Relaxed surfaces of Nb4AlC2 (Cmcm)

Miller indices refer to the conventional cell with roughly a = 3.3 Å, b = 10.7 Å, c = 11.3 Å. A slab's termination, or an adsorbate's site, needn't be the most stable one. Unless it was free, the lattice is the bulk crystal's, which may come from another functional.

A (130) slab with Al2 beyond the crystal's formula (Al12C20Nb40), relaxed in r2SCAN:
72
Lattice="7.2332 0 0 0 11.298 0 0 0 30.7519" pbc="T T F"
Al 0.173 10.665 8.511
Al 4.662 8.487 9.58
Nb 2.499 10.117 10.134
Nb 2.563 6.812 10.216
Nb 0.094 8.419 10.159
C 0.436 6.273 10.311
C 0.369 10.614 10.482
C 3.309 0.733 10.726
C 3.335 4.885 10.704
Nb 5.458 5.707 10.713
Nb 5.413 11.227 10.725
Al 6.316 2.827 10.864
Nb 1.247 1.221 11.071
Nb 1.249 4.427 11.086
Nb 3.746 2.818 11.24
Al 2.416 8.501 12.211
Nb 5.035 8.456 12.338
Nb 0.337 6.84 12.501
Nb 0.317 10.112 12.545
C 5.434 6.315 12.74
C 5.415 10.618 12.744
Nb 3.235 0 13.01
Nb 3.236 5.645 13.005
C 1.08 0.729 13.181
C 1.087 4.92 13.193
Nb 6.211 1.274 13.446
Nb 6.219 4.381 13.447
Nb 1.511 2.824 13.557
Al 4.092 2.83 13.811
Al 0.192 8.456 14.623
Nb 5.302 6.836 14.827
Nb 2.809 8.476 14.793
Nb 5.305 10.106 14.838
C 3.196 6.34 15.175
C 3.2 10.606 15.176
Nb 1.033 0 15.376
Nb 1.033 5.649 15.376
C 6.099 0.692 15.576
C 6.103 4.958 15.577
Nb 3.994 1.192 15.914
Nb 3.997 4.462 15.925
Nb 6.49 2.822 15.958
Al 1.873 2.842 16.129
Al 5.206 8.468 16.941
Nb 0.554 8.474 17.195
Nb 3.079 6.917 17.305
Nb 3.087 10.024 17.306
C 0.979 6.378 17.559
C 0.986 10.569 17.57
Nb 6.063 0 17.742
Nb 6.063 5.653 17.747
C 3.884 0.68 18.008
C 3.865 4.983 18.012
Nb 1.748 1.186 18.207
Nb 1.728 4.458 18.251
Nb 4.263 2.842 18.413
Al 6.883 2.797 18.541
Nb 5.553 8.48 19.512
Nb 0.816 6.871 19.666
Nb 0.818 10.077 19.681
Al 2.983 8.471 19.888
Nb 3.885 0.071 20.027
Nb 3.84 5.592 20.039
C 5.963 6.413 20.048
C 5.99 10.565 20.026
C 1.697 0.684 20.27
C 1.629 5.025 20.441
Nb 6.736 4.486 20.536
Nb 6.8 1.181 20.618
Nb 1.972 2.879 20.592
Al 4.637 2.811 21.172
Al 1.893 0.633 22.241

A (130) slab with AlNb4 beyond the crystal's formula (Al10C18Nb40), relaxed in r2SCAN:
68
Lattice="7.2332 0 0 0 11.298 0 0 0 25.9421" pbc="T T F"
Al 7.061 8.382 7.124
Nb 5 10.006 7.767
C 2.731 6.316 7.927
Nb 4.875 6.839 7.857
Nb 2.502 8.491 7.853
C 5.54 0.782 8.329
C 5.609 4.889 8.302
Nb 0.509 5.709 8.309
Nb 0.24 11.24 8.328
Al 1.343 2.797 8.457
Nb 3.51 1.168 8.718
Nb 3.511 4.435 8.677
Nb 5.998 2.839 8.855
Nb 0.046 8.479 9.883
Al 4.638 8.505 9.853
Nb 2.594 6.83 10.117
Nb 2.561 10.14 10.11
C 0.454 6.332 10.332
C 0.422 10.618 10.338
Nb 5.469 0.02 10.622
Nb 5.486 5.658 10.604
C 3.315 0.731 10.822
C 3.337 4.911 10.788
Nb 1.213 1.26 11.03
Nb 1.226 4.383 11.016
Nb 3.759 2.816 11.141
Al 6.345 2.83 11.424
Al 2.441 8.486 12.199
Nb 0.319 6.835 12.42
Nb 5.063 8.47 12.418
Nb 0.295 10.104 12.414
C 5.439 6.342 12.788
C 5.437 10.615 12.788
Nb 3.272 0 12.971
Nb 3.272 5.649 12.971
C 1.106 0.683 13.154
C 1.104 4.956 13.154
Nb 6.248 1.194 13.528
Nb 1.48 2.828 13.524
Nb 6.225 4.463 13.522
Al 4.102 2.812 13.743
Al 0.198 8.468 14.518
Nb 2.784 8.482 14.801
Nb 5.317 6.915 14.927
Nb 5.331 10.038 14.912
C 3.229 10.567 15.12
C 3.207 6.387 15.155
Nb 1.058 5.64 15.338
Nb 1.075 11.278 15.32
C 6.122 0.68 15.605
C 6.089 4.966 15.61
Nb 3.982 1.158 15.832
Nb 3.949 4.468 15.825
Al 1.906 2.793 16.09
Nb 6.497 2.819 16.059
Nb 0.545 8.459 17.087
Nb 3.033 10.13 17.224
Nb 3.033 6.863 17.265
Al 5.201 8.501 17.485
Nb 6.304 0.058 17.614
Nb 6.034 5.589 17.633
C 0.935 6.409 17.64
C 1.003 10.516 17.613
C 3.813 4.982 18.015
Nb 4.041 2.807 18.089
Nb 1.669 4.459 18.085
Nb 1.544 1.292 18.175
Al 6.716 2.916 18.818

A (130) slab with Al3Nb4 beyond the crystal's formula (Al12C18Nb40), relaxed in r2SCAN:
70
Lattice="7.2332 0 0 0 11.298 0 0 0 27.667" pbc="T T F"
Al 3.021 1.087 8.013
Al 4.199 8.454 8.021
Nb 6.796 8.458 8.617
Nb 2.023 6.905 8.676
Nb 2.004 10.037 8.658
C 7.143 6.318 8.782
C 7.184 10.595 8.799
Nb 5.149 11.128 9.123
C 2.81 5.016 9.158
Nb 4.949 5.781 9.172
Al 5.797 2.768 9.34
Nb 0.716 1.205 9.509
Nb 0.736 4.464 9.526
Nb 3.252 3.071 9.739
Al 1.912 8.484 10.74
Nb 4.533 8.482 10.772
Nb 7.059 6.848 10.991
Nb 7.06 10.115 11.022
C 4.922 6.336 11.207
C 4.905 10.631 11.187
Nb 2.709 5.684 11.472
Nb 2.717 11.262 11.488
C 0.59 0.737 11.642
C 0.565 4.93 11.647
Nb 5.698 1.253 11.88
Nb 5.696 4.39 11.881
Nb 0.998 2.829 11.974
Al 3.582 2.806 12.282
Al 6.917 8.465 13.108
Nb 4.792 6.839 13.291
Nb 2.305 8.472 13.289
Nb 4.792 10.104 13.282
C 2.682 10.612 13.632
C 2.686 6.34 13.651
Nb 0.516 0 13.834
Nb 0.516 5.649 13.834
C 5.584 0.686 14.035
C 5.58 4.958 14.016
Nb 3.474 1.194 14.385
Nb 5.961 2.826 14.378
Nb 3.474 4.459 14.376
Al 1.349 2.833 14.559
Al 4.684 8.492 15.385
Nb 0.035 8.469 15.693
Nb 2.57 6.908 15.786
Nb 2.568 10.045 15.787
C 0.468 6.368 16.02
C 0.443 10.561 16.025
Nb 5.549 0.036 16.179
Nb 5.557 5.614 16.195
C 3.361 0.667 16.48
C 3.344 4.962 16.46
Nb 1.206 1.183 16.645
Nb 1.207 4.45 16.676
Nb 3.733 2.816 16.895
Al 6.354 2.814 16.927
Nb 5.014 8.227 17.928
Nb 0.297 6.834 18.141
Nb 0.316 10.093 18.158
Al 2.469 8.53 18.327
Nb 3.117 0.17 18.544
Nb 3.317 5.517 18.495
C 5.456 6.282 18.509
C 1.082 0.703 18.868
C 1.123 4.98 18.885
Nb 6.262 1.261 19.009
Nb 6.243 4.393 18.991
Nb 1.47 2.84 19.05
Al 4.067 2.844 19.646
Al 5.245 10.211 19.654
